Relaxed structures from a DFT study of these cases:
- Al on Ga's site with added H near the interface of amorphous Al2O3 on amorphous InGaZnO4
- Al on Ga's site near the interface of amorphous Al2O3 on amorphous InGaZnO4

They can include metastable forms and reference structures, such as a clean host or a free molecule. Learned potentials proposed many of the starting structures, and made any amorphous part.

A periodic cell (Al53Ga19HIn20O158Zn20, charge +1), relaxed in r2SCAN:
271
Lattice="11 0 0 0 11 0 0 0 25.6374" pbc="T T T"
O 7.583 9.485 0.221
O 0.285 9.918 0.247
Ga 8.307 3.756 0.318
In 2.583 3.947 0.499
Zn 6.961 0.257 0.688
Zn 3.562 0.535 0.679
O 5.712 7.188 0.663
Ga 5.701 5.301 1.08
O 8.977 5.331 1.103
In 3.584 7.511 1.084
O 1.396 7.719 1.144
In 9.415 9.088 1.058
O 5.858 3.23 1.174
In 10.956 6.144 1.178
O 3.847 5.383 1.33
O 3.094 2.197 1.644
O 9.088 2.663 1.614
Zn 10.991 2.894 1.642
O 3.342 9.813 1.603
O 0.416 0.971 1.749
Zn 1.465 9.641 1.85
O 0.934 4.47 2.188
O 5.822 0.285 2.353
O 9.631 7.548 2.548
O 8.786 10.608 2.461
Ga 5.783 2.118 2.568
O 6.393 5.558 2.874
Zn 8.445 5.814 2.955
Ga 10.359 0.311 3.085
O 4.295 7.697 3.097
Ga 2.834 2.023 3.436
Zn 8.839 2.882 3.509
O 0.383 9.728 3.499
In 4.271 9.881 3.493
O 1.024 6.71 3.719
O 7.144 2.098 3.824
O 4.584 2.691 3.888
Zn 4.966 4.703 3.964
Ga 1.321 4.867 3.981
Ga 10.716 7.985 3.989
In 7.37 10.923 4.126
O 2.91 0.366 4.178
Zn 2.849 7.119 4.248
O 9.338 4.553 4.269
In 6.03 7.324 4.298
O 1.624 3 4.369
O 10.086 1.466 4.493
O 6.018 9.392 4.477
O 3.187 5.192 4.58
O 7.921 6.903 5.021
Zn 1.585 10.197 5.022
O 2.929 8.829 5.12
Ga 5.712 2.428 5.486
O 6.148 4.241 5.535
O 8.745 10.057 5.49
Zn 0.102 2.942 5.655
O 10.647 8.127 5.798
O 6.604 0.915 5.948
O 0.825 4.892 5.907
In 8.255 4.991 5.969
O 5.058 6.817 6.132
In 2.773 4.041 6.387
In 9.742 0.542 6.493
O 4.133 2.323 6.58
In 8.651 8.24 6.605
Zn 0.255 6.51 6.745
O 0.802 10.744 6.716
In 3.833 8.26 6.913
O 9.707 2.619 7.04
Zn 2.712 0.921 7.053
O 1.477 2.514 7.17
Zn 5.619 5.349 7.346
O 4.155 10.377 7.281
O 9.369 6.3 7.409
O 1.716 7.649 7.609
In 6.328 10.829 7.653
O 7.406 4.408 7.799
O 7.008 8.833 7.799
Ga 0.759 9.254 7.841
O 3.973 4.484 8.061
O 8.404 0.404 8.163
In 8.064 2.542 8.513
Ga 4.37 2.676 8.54
O 10.073 9.029 8.609
O 6.039 1.835 8.656
In 0.219 3.041 8.783
Zn 8.503 5.502 9.039
O 4.158 8.295 9.02
O 3.284 1.14 9.08
Ga 3.811 10.194 9.153
O 5.897 6.064 9.253
O 1.906 9.754 9.284
O 10.9 1.124 9.559
O 9.42 3.811 9.649
Zn 2.205 7.61 9.593
In 6.256 8.086 9.583
O 5.589 10.345 9.919
O 1.669 3.878 10
In 9.315 10.931 10.021
Zn 1.603 0.501 10.079
Ga 9.939 7.895 10.126
O 8.254 7.066 10.242
Ga 4.639 5.241 10.299
O 4.525 3.358 10.392
O 0.44 6.915 10.377
Zn 6.071 1.377 10.581
O 8.026 1.532 10.594
O 3.157 6.363 10.739
Ga 2.838 2.984 11.184
O 9.688 9.35 11.303
In 1.178 5.314 11.587
O 2.186 1.35 11.678
In 9.201 2.852 11.709
O 3.253 9.25 11.7
Zn 4.887 10.283 11.922
O 5.4 5.914 11.991
Zn 7.501 6.269 11.997
Ga 4.156 7.439 11.989
O 5.767 8.503 12.193
O 5.256 1.103 12.286
O 10.966 3.656 12.263
O 8.107 4.521 12.405
O 2.819 4.21 12.527
O 10.118 1.038 12.731
Ga 0.939 1.236 13.019
Ga 9.735 8.942 13.112
O 8.177 7.831 13.253
Ga 2.248 9.106 13.269
Zn 4.352 4.818 13.421
O 0.496 8.288 13.396
O 3.162 7.353 13.508
O 0.577 5.609 13.629
Ga 5.933 1.954 13.732
O 7.78 2.129 13.792
Al 6.602 8.395 13.796
O 1.565 10.734 13.903
O 5.861 3.77 13.998
Al 0.071 3.983 14.058
Al 7.739 4.02 14.059
O 0.97 2.471 14.335
O 6.088 10.087 14.357
H 5.119 9.908 14.479
Al 0.64 6.991 14.622
O 9.462 9.953 14.605
In 9.371 1.094 14.788
O 9.436 3.772 14.833
O 7.456 5.559 15.027
O 3.255 9.284 15.048
O 5.749 7.602 15.201
O 4.122 5.702 15.308
Al 3.628 7.506 15.315
O 5.349 1.447 15.457
O 10.196 7.25 15.581
Al 2.017 10.433 15.645
O 1.961 6.802 15.74
O 3.076 3.413 15.812
Al 5.819 5.708 15.824
Al 6.244 0.019 15.966
O 0.671 4.268 16.042
Al 8.642 6.497 16.025
Al 1.419 2.518 16.076
Al 2.439 5.061 16.065
Al 9.839 8.988 16.07
O 7.923 0.321 16.29
O 2.277 1.005 16.303
O 0.511 9.652 16.336
Al 4.593 2.794 16.431
O 8.184 8.251 16.354
O 10.55 1.88 16.492
Al 9.835 3.591 16.664
O 5.748 4.123 16.772
O 5.53 9.724 16.88
Al 6.528 8.203 16.965
O 8.089 2.84 17.246
O 8.946 5.165 17.178
O 3.951 7.644 17.285
O 6.656 6.389 17.367
Al 7.29 4.358 17.615
O 2.743 10.156 17.663
Al 7.965 1.204 17.829
O 2.523 5.208 17.838
O 4.298 1.963 17.941
Al 4.172 9.271 17.891
Al 2.647 1.06 18.146
O 1.558 2.593 18.055
Al 0.995 9.593 18.06
Al 2.727 6.864 18.344
O 10.341 3.53 18.496
O 10.191 9.113 18.526
O 6.495 0.554 18.588
O 1.388 7.966 18.566
Al 10.918 1.806 18.652
Al 1.173 4.311 18.655
O 6.77 8.487 18.737
O 0.898 0.213 18.821
O 9.358 0.847 18.813
O 0.143 5.762 18.891
Al 9.481 5.059 19.218
Al 7.227 6.778 19.174
O 7.487 4.76 19.33
O 8.966 6.845 19.336
Al 10.712 7.452 19.276
Al 5.132 1.525 19.471
O 4.559 9.331 19.65
Al 9.496 10.303 19.662
Al 6.393 9.955 19.8
O 3.357 0.881 19.881
O 3.468 6.737 19.949
O 0.477 1.922 20.447
O 1.893 4.247 20.352
O 5.96 6.387 20.363
O 6.015 2.804 20.453
O 8.004 10.186 20.509
Al 0.994 0.202 20.72
Al 6.166 4.623 20.799
Al 4.856 7.757 20.763
O 5.595 0.354 20.852
O 9.79 4.714 20.945
O 2.085 9.762 20.855
O 0.123 7.488 21.004
Al 3.772 10.475 20.954
Al 2.963 5.477 21.072
O 10.467 10.363 21.083
Al 1.313 3.005 21.49
O 6.216 8.782 21.461
O 4.393 4.572 21.638
Al 6.618 1.659 21.826
Al 0.069 5.793 21.819
Al 1.677 8.179 21.783
O 3.625 8.24 22.02
Al 7.605 9.62 22.142
O 1.837 6.284 22.165
O 8.285 2.343 22.258
O 7.206 4.857 22.306
Al 8.892 4.2 22.396
O 1.015 0.477 22.534
O 2.708 2.46 22.506
O 0.447 3.981 22.647
O 3.889 10.942 22.757
Al 4.157 3.374 22.925
Al 10.624 10.247 22.878
O 6.989 0.103 23.003
O 9.074 9.084 22.994
O 5.626 2.404 23.128
O 9.796 5.947 23.093
Al 2.485 0.857 23.311
O 0.78 8.864 23.284
O 5.038 6.434 23.607
Al 4.154 7.902 23.648
Al 6.596 5.76 23.715
Al 9.29 7.469 23.77
Al 5.362 10.827 23.754
Al 8.728 1.736 23.882
O 10.017 0.538 24.192
O 9.328 3.549 24.216
O 7.591 7.17 24.199
Al 0.114 3.943 24.342
O 5.367 9.121 24.258
O 4.073 3.48 24.692
O 2.837 8.044 24.777
O 2.16 0.532 24.97
Al 5.727 2.647 25.023
Al 1.053 8.397 25.022
O 6.709 4.611 25.102
O 5.209 0.814 25.236
O 7.516 1.954 25.184
O 1.007 5.158 25.226
O 10.276 7.667 25.238
Al 6.568 8.223 25.209
O 0.602 2.582 25.353
Al 0.456 0.748 25.51

A periodic cell (Al53Ga19HIn20O158Zn20, charge +1), relaxed in r2SCAN:
271
Lattice="11 0 0 0 11 0 0 0 25.6374" pbc="T T T"
O 7.588 9.487 0.213
O 0.28 9.911 0.236
Ga 8.302 3.756 0.324
In 2.575 3.944 0.507
Zn 6.968 0.257 0.706
Zn 3.554 0.534 0.676
O 5.702 7.184 0.651
Ga 5.693 5.298 1.088
O 8.968 5.334 1.1
In 3.572 7.509 1.091
O 1.388 7.717 1.137
In 9.416 9.086 1.062
O 5.856 3.223 1.182
In 10.951 6.139 1.18
O 3.839 5.382 1.321
O 3.078 2.192 1.642
O 9.082 2.664 1.618
Zn 10.987 2.882 1.648
O 3.338 9.807 1.591
O 0.397 0.958 1.742
Zn 1.46 9.643 1.851
O 0.929 4.463 2.183
O 5.818 0.283 2.354
O 9.633 7.543 2.54
O 8.775 10.605 2.459
Ga 5.789 2.114 2.583
O 6.382 5.552 2.874
Zn 8.436 5.816 2.961
Ga 10.35 0.301 3.093
O 4.279 7.691 3.099
Ga 2.83 2.018 3.44
Zn 8.838 2.876 3.519
O 0.382 9.725 3.5
In 4.256 9.874 3.491
O 1.028 6.707 3.712
O 7.147 2.085 3.84
O 4.58 2.679 3.893
Zn 4.966 4.692 3.98
Ga 1.317 4.864 3.981
Ga 10.717 7.98 3.984
In 7.355 10.915 4.142
O 2.887 0.351 4.155
O 9.336 4.553 4.263
Zn 2.849 7.114 4.277
In 6.013 7.315 4.307
O 1.615 2.997 4.363
O 10.086 1.462 4.495
O 6.004 9.382 4.471
O 3.183 5.184 4.577
O 7.913 6.896 5.005
Zn 1.576 10.198 5.046
O 2.927 8.832 5.13
Ga 5.696 2.419 5.51
O 6.142 4.231 5.542
O 8.748 10.056 5.479
Zn 0.106 2.932 5.658
O 10.633 8.12 5.786
O 0.822 4.893 5.908
O 6.557 0.884 5.957
In 8.259 4.992 5.968
O 5.036 6.816 6.136
In 2.768 4.043 6.392
In 9.731 0.539 6.499
O 4.117 2.332 6.591
In 8.638 8.237 6.597
Zn 0.251 6.519 6.742
O 0.783 10.739 6.738
In 3.851 8.298 6.927
O 9.702 2.623 7.038
Zn 2.721 0.914 7.111
O 1.473 2.513 7.181
Zn 5.615 5.361 7.366
O 9.369 6.305 7.403
O 4.098 10.393 7.354
O 1.701 7.658 7.621
In 6.287 10.835 7.697
O 7.414 4.421 7.791
O 6.999 8.823 7.787
Ga 0.769 9.27 7.891
O 3.955 4.501 8.071
O 8.388 0.416 8.161
In 8.06 2.556 8.519
Ga 4.359 2.701 8.557
O 10.075 9.047 8.645
O 6.04 1.907 8.652
In 0.204 3.058 8.772
Zn 8.486 5.518 9.044
O 4.158 8.282 9.018
O 3.278 1.183 9.119
O 5.919 6.046 9.273
O 1.892 9.764 9.341
Ga 3.813 10.168 9.288
O 10.877 1.159 9.588
Zn 2.25 7.551 9.562
In 6.283 8.092 9.598
O 9.416 3.822 9.657
O 5.629 10.432 9.833
Zn 1.595 0.547 10.049
O 1.629 3.918 10.015
In 9.306 10.928 10.006
Ga 9.959 7.9 10.153
Ga 4.664 5.248 10.325
O 8.312 7.048 10.257
O 4.503 3.378 10.424
O 0.484 6.958 10.433
Zn 6.049 1.339 10.552
O 8.028 1.532 10.611
O 3.185 6.38 10.796
Ga 2.811 3.014 11.173
O 9.726 9.374 11.327
In 1.148 5.324 11.61
O 3.428 9.363 11.605
O 2.164 1.384 11.668
In 9.179 2.886 11.7
O 5.946 8.359 11.713
Ga 4.293 7.47 11.943
Zn 7.452 6.378 12.029
O 5.388 5.851 12.057
Zn 5.304 10.147 12.129
O 5.318 1.048 12.296
O 10.947 3.654 12.312
O 8.107 4.584 12.407
O 2.765 4.201 12.569
O 10.144 0.979 12.781
Ga 0.949 1.257 13.007
Ga 2.207 9.122 12.961
Ga 9.768 8.998 13.13
O 8.284 7.814 13.313
Zn 4.37 4.738 13.379
O 0.533 8.312 13.395
O 3.315 7.638 13.511
Ga 5.986 1.94 13.707
O 0.552 5.652 13.673
O 7.832 2.162 13.772
O 1.725 10.703 13.821
O 5.882 3.751 14.045
Al 7.761 4.042 14.043
Al 0.087 3.997 14.095
O 6.34 10.021 14.241
O 0.97 2.451 14.358
Al 7.082 8.446 14.416
Al 0.635 7.04 14.671
O 9.533 9.923 14.705
In 9.369 1.079 14.796
O 9.446 3.809 14.868
H 4.178 9.769 14.871
O 7.462 5.574 15.025
O 4.127 5.685 15.268
Al 3.724 7.488 15.306
O 5.719 7.564 15.294
O 3.415 9.367 15.313
O 5.366 1.392 15.413
Al 2.002 10.487 15.564
O 2.03 6.855 15.703
O 10.219 7.282 15.723
O 3.107 3.401 15.823
Al 5.823 5.654 15.81
Al 6.286 10.921 15.771
O 0.717 4.281 16.034
Al 2.475 5.066 16.046
Al 8.663 6.451 16.03
Al 1.446 2.528 16.087
O 8.017 8.244 16.113
Al 9.893 9.02 16.235
O 7.919 0.318 16.283
O 2.294 0.998 16.3
O 0.632 9.629 16.296
Al 4.628 2.743 16.402
O 10.564 1.879 16.505
Al 9.811 3.563 16.681
O 5.751 4.1 16.778
O 5.588 9.741 16.877
Al 6.429 8.131 17.03
O 8.95 5.147 17.196
O 8.079 2.833 17.266
O 4.019 7.662 17.335
O 6.686 6.34 17.396
Al 7.28 4.353 17.646
Al 7.925 1.185 17.821
O 2.544 5.235 17.822
O 2.793 10.208 17.776
O 4.33 1.944 17.934
Al 4.22 9.322 17.895
Al 1.083 9.617 18.028
O 1.579 2.586 18.051
Al 2.686 1.075 18.159
O 10.121 9.118 18.294
Al 2.758 6.882 18.356
O 10.354 3.522 18.492
O 1.384 7.977 18.535
Al 10.911 1.797 18.637
Al 1.198 4.31 18.637
O 6.508 0.538 18.651
O 6.806 8.464 18.742
O 0.858 0.195 18.807
O 9.344 0.843 18.786
O 0.157 5.751 18.848
Al 9.498 5.047 19.209
Al 7.247 6.753 19.205
Al 10.735 7.428 19.225
O 8.992 6.854 19.301
O 7.508 4.763 19.356
Al 5.147 1.522 19.486
Al 9.502 10.289 19.596
O 4.596 9.336 19.659
Al 6.411 9.959 19.811
O 3.362 0.91 19.903
O 3.465 6.744 19.966
O 1.894 4.249 20.342
O 0.479 1.911 20.431
O 5.959 6.38 20.371
O 6.021 2.807 20.457
O 8.035 10.157 20.496
Al 0.999 0.188 20.698
Al 6.161 4.617 20.825
Al 4.868 7.76 20.782
O 2.108 9.76 20.831
O 5.596 0.353 20.881
O 9.8 4.724 20.934
O 0.148 7.487 20.951
O 10.492 10.297 21.016
Al 3.788 10.487 20.96
Al 2.962 5.474 21.081
Al 1.305 3.001 21.479
O 6.238 8.776 21.464
O 4.386 4.56 21.644
Al 6.623 1.662 21.837
Al 0.071 5.802 21.813
Al 1.691 8.182 21.771
O 3.631 8.248 22.025
Al 7.619 9.623 22.141
O 1.832 6.287 22.164
O 8.289 2.346 22.253
O 7.212 4.859 22.313
Al 8.902 4.207 22.396
O 1.005 0.456 22.506
O 2.692 2.455 22.505
O 0.436 3.977 22.638
Al 10.624 10.229 22.846
O 3.884 10.942 22.763
Al 4.146 3.361 22.933
O 7 0.102 23.005
O 9.086 9.079 22.98
O 5.623 2.402 23.131
O 9.793 5.961 23.071
Al 2.468 0.847 23.304
O 0.782 8.852 23.265
O 5.04 6.436 23.579
Al 6.593 5.76 23.724
Al 4.156 7.903 23.655
Al 9.285 7.468 23.774
Al 5.364 10.831 23.758
Al 8.729 1.735 23.88
O 10.017 0.531 24.166
O 9.326 3.556 24.21
O 7.588 7.172 24.2
Al 0.115 3.932 24.341
O 5.369 9.123 24.255
O 4.065 3.471 24.695
O 2.832 8.039 24.773
O 2.148 0.525 24.961
Al 5.724 2.645 25.033
Al 1.049 8.392 25.016
O 6.698 4.606 25.105
O 5.21 0.813 25.239
O 7.518 1.956 25.182
O 1.001 5.151 25.22
O 10.276 7.663 25.232
Al 6.567 8.227 25.214
O 0.588 2.57 25.349
Al 0.445 0.738 25.507

A periodic cell (Al53Ga19HIn20O158Zn20, charge +1), relaxed in r2SCAN:
271
Lattice="11 0 0 0 11 0 0 0 25.6374" pbc="T T T"
O 7.585 9.482 0.22
O 0.283 9.912 0.245
Ga 8.308 3.754 0.317
In 2.582 3.944 0.497
Zn 6.957 0.253 0.685
Zn 3.557 0.53 0.669
O 5.711 7.187 0.664
Ga 5.7 5.299 1.082
O 8.973 5.33 1.105
In 3.58 7.507 1.084
O 1.393 7.714 1.141
In 9.416 9.082 1.059
O 5.857 3.225 1.177
In 10.953 6.139 1.173
O 3.845 5.379 1.326
O 3.089 2.192 1.638
O 9.087 2.663 1.616
Zn 10.991 2.889 1.641
O 3.341 9.808 1.595
O 0.411 0.965 1.746
Zn 1.464 9.634 1.852
O 0.93 4.469 2.189
O 5.824 0.279 2.352
O 8.788 10.6 2.465
Ga 5.79 2.112 2.574
O 9.635 7.543 2.551
O 6.388 5.551 2.878
Zn 8.444 5.81 2.962
Ga 10.361 0.303 3.088
O 4.282 7.691 3.101
Ga 2.834 2.016 3.432
Zn 8.838 2.877 3.511
O 0.389 9.724 3.506
In 4.269 9.873 3.487
O 1.028 6.71 3.734
O 7.146 2.086 3.834
O 4.584 2.68 3.89
Zn 4.967 4.691 3.971
Ga 1.324 4.864 3.982
Ga 10.717 7.983 3.995
In 7.365 10.91 4.128
O 2.906 0.355 4.163
O 9.331 4.546 4.276
Zn 2.85 7.119 4.274
In 6.019 7.312 4.301
O 1.629 2.995 4.369
O 10.089 1.46 4.494
O 6.013 9.378 4.471
O 3.188 5.186 4.583
O 7.912 6.89 5.023
Zn 1.591 10.201 5.035
O 2.937 8.832 5.141
Ga 5.705 2.412 5.495
O 6.144 4.226 5.544
O 8.743 10.045 5.486
Zn 0.103 2.93 5.652
O 10.634 8.117 5.805
O 6.572 0.882 5.947
O 0.822 4.878 5.91
In 8.246 4.979 5.976
O 5.053 6.816 6.142
In 2.771 4.023 6.383
In 9.735 0.535 6.488
O 4.128 2.311 6.592
In 8.634 8.229 6.605
Zn 0.243 6.497 6.74
O 0.788 10.731 6.725
In 3.846 8.271 6.936
O 9.7 2.618 7.037
Zn 2.723 0.902 7.102
O 1.476 2.494 7.176
Zn 5.615 5.357 7.365
O 9.361 6.29 7.415
O 4.132 10.371 7.353
O 1.707 7.635 7.612
In 6.305 10.816 7.673
O 7.396 4.407 7.812
O 7.003 8.818 7.814
Ga 0.752 9.242 7.85
O 3.964 4.487 8.057
O 8.392 0.401 8.151
In 8.061 2.538 8.522
Ga 4.374 2.681 8.547
O 10.069 9.026 8.637
O 6.04 1.839 8.657
In 0.205 3.038 8.771
O 4.154 8.269 9.044
O 3.293 1.146 9.122
Zn 8.495 5.498 9.051
O 5.896 6.07 9.281
O 1.884 9.744 9.299
Ga 3.807 10.159 9.26
O 10.876 1.132 9.57
Zn 2.209 7.561 9.567
In 6.266 8.099 9.626
O 9.417 3.804 9.661
O 5.622 10.338 9.924
Zn 1.587 0.516 10.044
O 1.659 3.86 10.002
In 9.309 10.9 9.993
Ga 9.941 7.888 10.154
Ga 4.641 5.244 10.319
O 8.262 7.057 10.262
O 4.52 3.374 10.39
O 0.445 6.907 10.393
Zn 6.076 1.323 10.564
O 8.033 1.503 10.598
O 3.148 6.367 10.783
Ga 2.849 2.958 11.172
O 9.681 9.351 11.325
In 1.155 5.272 11.575
O 3.322 9.324 11.594
O 2.169 1.336 11.667
In 9.194 2.82 11.723
O 5.379 5.89 12.03
Zn 7.515 6.28 12.026
Ga 4.188 7.441 11.982
O 5.815 8.447 12.094
Zn 5.022 10.281 12.106
O 5.213 1.163 12.254
O 10.962 3.619 12.293
O 8.126 4.527 12.398
O 2.81 4.178 12.529
O 10.141 0.981 12.764
Ga 0.948 1.236 13.013
Ga 2.121 9.111 12.982
Ga 9.684 8.962 13.144
O 8.172 7.828 13.276
O 0.471 8.274 13.329
Zn 4.374 4.735 13.396
O 3.209 7.612 13.528
O 0.61 5.606 13.623
Ga 5.967 1.94 13.701
O 7.819 2.134 13.745
Al 6.594 8.466 13.772
O 1.688 10.686 13.855
O 5.895 3.756 14.008
Al 7.763 4.021 14.049
Al 0.1 3.974 14.082
O 6.219 10.134 14.156
O 0.994 2.442 14.347
Al 0.662 7.004 14.602
O 9.565 9.934 14.682
In 9.364 1.068 14.799
O 9.452 3.77 14.84
H 4.169 9.793 14.876
O 7.477 5.564 15.008
O 5.74 7.616 15.177
O 4.139 5.702 15.253
Al 3.7 7.495 15.331
O 3.403 9.367 15.291
O 5.356 1.418 15.41
O 10.243 7.242 15.597
Al 1.992 10.469 15.613
O 2.011 6.837 15.695
Al 6.276 10.93 15.728
O 3.107 3.412 15.811
Al 5.841 5.698 15.794
O 0.707 4.277 16.008
Al 2.465 5.067 16.044
Al 8.673 6.489 16.001
Al 1.446 2.527 16.086
Al 9.889 8.966 16.175
O 7.901 0.327 16.253
O 2.293 1.001 16.301
O 0.611 9.607 16.327
Al 4.626 2.761 16.407
O 8.217 8.225 16.359
O 10.569 1.881 16.495
Al 9.816 3.571 16.668
O 5.758 4.116 16.747
O 5.594 9.74 16.829
Al 6.56 8.207 16.949
O 8.085 2.83 17.244
O 8.946 5.159 17.167
O 3.979 7.656 17.29
O 6.646 6.386 17.351
Al 7.288 4.356 17.608
Al 7.925 1.179 17.802
O 2.529 5.23 17.817
O 2.798 10.19 17.752
O 4.324 1.957 17.935
Al 4.24 9.301 17.869
O 1.575 2.597 18.044
Al 1.071 9.6 18.066
Al 2.677 1.068 18.159
Al 2.759 6.876 18.349
O 10.192 9.112 18.416
O 10.348 3.53 18.482
O 6.506 0.542 18.642
Al 10.911 1.801 18.626
Al 1.185 4.316 18.644
O 1.402 7.962 18.563
O 6.773 8.489 18.725
O 0.89 0.214 18.806
O 9.349 0.832 18.768
O 0.145 5.76 18.864
Al 9.482 5.061 19.203
Al 7.228 6.779 19.158
Al 10.722 7.445 19.246
O 7.491 4.767 19.319
O 8.972 6.853 19.312
Al 5.147 1.528 19.478
O 4.585 9.341 19.648
Al 9.504 10.293 19.617
Al 6.408 9.967 19.8
O 3.363 0.912 19.9
O 3.482 6.737 19.952
O 1.896 4.253 20.342
O 0.474 1.924 20.428
O 5.971 6.392 20.36
O 6.022 2.813 20.455
O 8.028 10.165 20.498
Al 0.998 0.205 20.702
Al 6.171 4.629 20.8
Al 4.87 7.766 20.763
O 2.098 9.768 20.838
O 5.597 0.359 20.877
O 9.791 4.723 20.93
Al 3.784 10.487 20.95
O 0.132 7.493 20.976
O 10.483 10.337 21.042
Al 2.968 5.479 21.073
Al 1.308 3.005 21.477
O 6.227 8.785 21.468
O 4.394 4.572 21.64
Al 6.623 1.667 21.828
Al 0.067 5.802 21.806
Al 1.684 8.184 21.769
O 3.629 8.242 22.016
Al 7.617 9.623 22.137
O 1.833 6.288 22.157
O 8.29 2.347 22.253
O 7.212 4.859 22.305
Al 8.901 4.204 22.39
O 1.009 0.475 22.514
O 2.7 2.463 22.503
O 0.435 3.977 22.635
O 3.885 10.942 22.758
Al 4.155 3.37 22.924
Al 10.626 10.241 22.853
O 7.005 0.106 23.007
O 9.085 9.083 22.985
O 5.627 2.403 23.129
O 9.797 5.954 23.078
Al 2.477 0.855 23.302
O 0.785 8.863 23.271
O 5.042 6.439 23.604
Al 4.155 7.906 23.646
Al 6.597 5.76 23.715
Al 5.366 10.83 23.747
Al 9.289 7.469 23.767
Al 8.725 1.73 23.877
O 10.018 0.534 24.178
O 9.328 3.552 24.213
O 7.593 7.17 24.199
Al 0.115 3.934 24.336
O 5.367 9.124 24.257
O 4.071 3.477 24.69
O 2.835 8.041 24.774
O 2.152 0.527 24.96
Al 5.727 2.647 25.025
Al 1.053 8.396 25.016
O 6.705 4.608 25.103
O 5.21 0.812 25.233
O 7.518 1.955 25.183
O 1.005 5.15 25.221
O 10.278 7.664 25.232
Al 6.566 8.222 25.208
O 0.597 2.575 25.35
Al 0.45 0.741 25.505
